Relaxed structures from a DFT study of a free-standing (001) film of 5 cation layers cut from tetragonal (P42/nmc) HfO2; indexed on a 3.6 × 3.6 × 5.2 Å cell, bare

They can include metastable forms, forms that only their symmetry keeps from distorting, and reference structures, such as a clean host or a free molecule. Many lattices were held, and may come from another functional. Learned potentials proposed many of the starting structures, and made any amorphous part.

A film (10 Hf and 20 O atoms), relaxed in r2SCAN+rVV10:
30
Lattice="5.0421 0 0 0 5.0421 0 0 0 26.4" pbc="T T F"
O 1.088 1.604 7.002
O 3.609 4.125 7.002
Hf 2.329 0.364 7.933
Hf 4.85 2.885 7.933
O 3.681 1.534 8.852
O 1.16 4.055 8.852
O 1.25 1.444 9.639
O 3.772 3.964 9.639
Hf 0.117 0.055 10.597
Hf 2.638 2.576 10.597
O 3.893 1.336 11.577
O 1.372 3.857 11.577
O 1.38 1.326 12.21
O 3.902 3.848 12.21
Hf 2.627 0.055 13.2
Hf 0.106 2.576 13.2
O 3.905 1.299 14.191
O 1.385 3.819 14.191
O 1.38 1.286 14.824
O 3.901 3.808 14.824
Hf 0.129 0.041 15.804
Hf 2.65 2.562 15.803
O 3.784 1.175 16.762
O 1.263 3.695 16.762
O 1.174 1.085 17.548
O 3.695 3.607 17.548
Hf 4.867 2.257 18.466
Hf 2.346 4.778 18.466
O 3.625 1.016 19.398
O 1.104 3.537 19.398

A film (10 Hf and 20 O atoms), relaxed in r2SCAN+rVV10:
30
Lattice="5.0421 0 0 0 5.0421 0 0 0 26.3" pbc="T T F"
O 1.35 1.227 6.979
O 3.871 3.748 6.979
Hf 0.09 2.487 7.919
Hf 2.611 5.008 7.92
O 3.872 1.226 8.851
O 1.351 3.746 8.851
O 1.341 1.235 9.578
O 3.861 3.757 9.578
Hf 0.045 0.01 10.545
Hf 2.567 2.531 10.544
O 3.827 1.265 11.533
O 1.306 3.785 11.533
O 1.301 1.265 12.156
O 3.822 3.786 12.156
Hf 2.559 0.001 13.15
Hf 0.038 2.522 13.15
O 3.814 1.268 14.145
O 1.293 3.789 14.145
O 1.293 1.267 14.768
O 3.814 3.789 14.768
Hf 0.037 0.002 15.757
Hf 2.558 2.523 15.757
O 3.823 1.269 16.723
O 1.301 3.788 16.723
O 1.303 1.268 17.449
O 3.823 3.79 17.449
Hf 2.562 0.007 18.381
Hf 0.041 2.528 18.38
O 3.822 1.268 19.321
O 1.301 3.789 19.321

A film (10 Hf and 20 O atoms), relaxed in r2SCAN+rVV10:
30
Lattice="5.0421 0 0 0 5.0421 0 0 0 26.7" pbc="T T F"
O 1.176 2.051 6.981
O 3.661 4.376 7.219
Hf 2.432 0.816 7.888
Hf 4.99 3.191 8.122
O 1.187 4.632 8.732
O 3.893 1.649 9.043
O 1.395 1.998 9.593
O 4.1 4.019 9.962
Hf 0.271 0.535 10.494
Hf 2.801 2.798 10.865
O 1.568 4.338 11.375
O 3.865 1.248 11.804
O 1.32 1.675 12.218
O 3.63 3.629 12.66
Hf 2.401 0.149 13.154
Hf 4.922 2.382 13.547
O 1.109 3.944 14.041
O 3.842 0.856 14.483
O 1.344 1.283 14.896
O 4.089 3.236 15.325
Hf 0.281 4.775 15.835
Hf 2.793 1.996 16.207
O 1.58 3.555 16.739
O 3.917 0.534 17.107
O 1.374 0.883 17.659
O 3.71 2.942 17.968
Hf 2.471 4.383 18.579
Hf 4.955 1.717 18.812
O 1.142 3.198 19.483
O 3.7 0.481 19.719
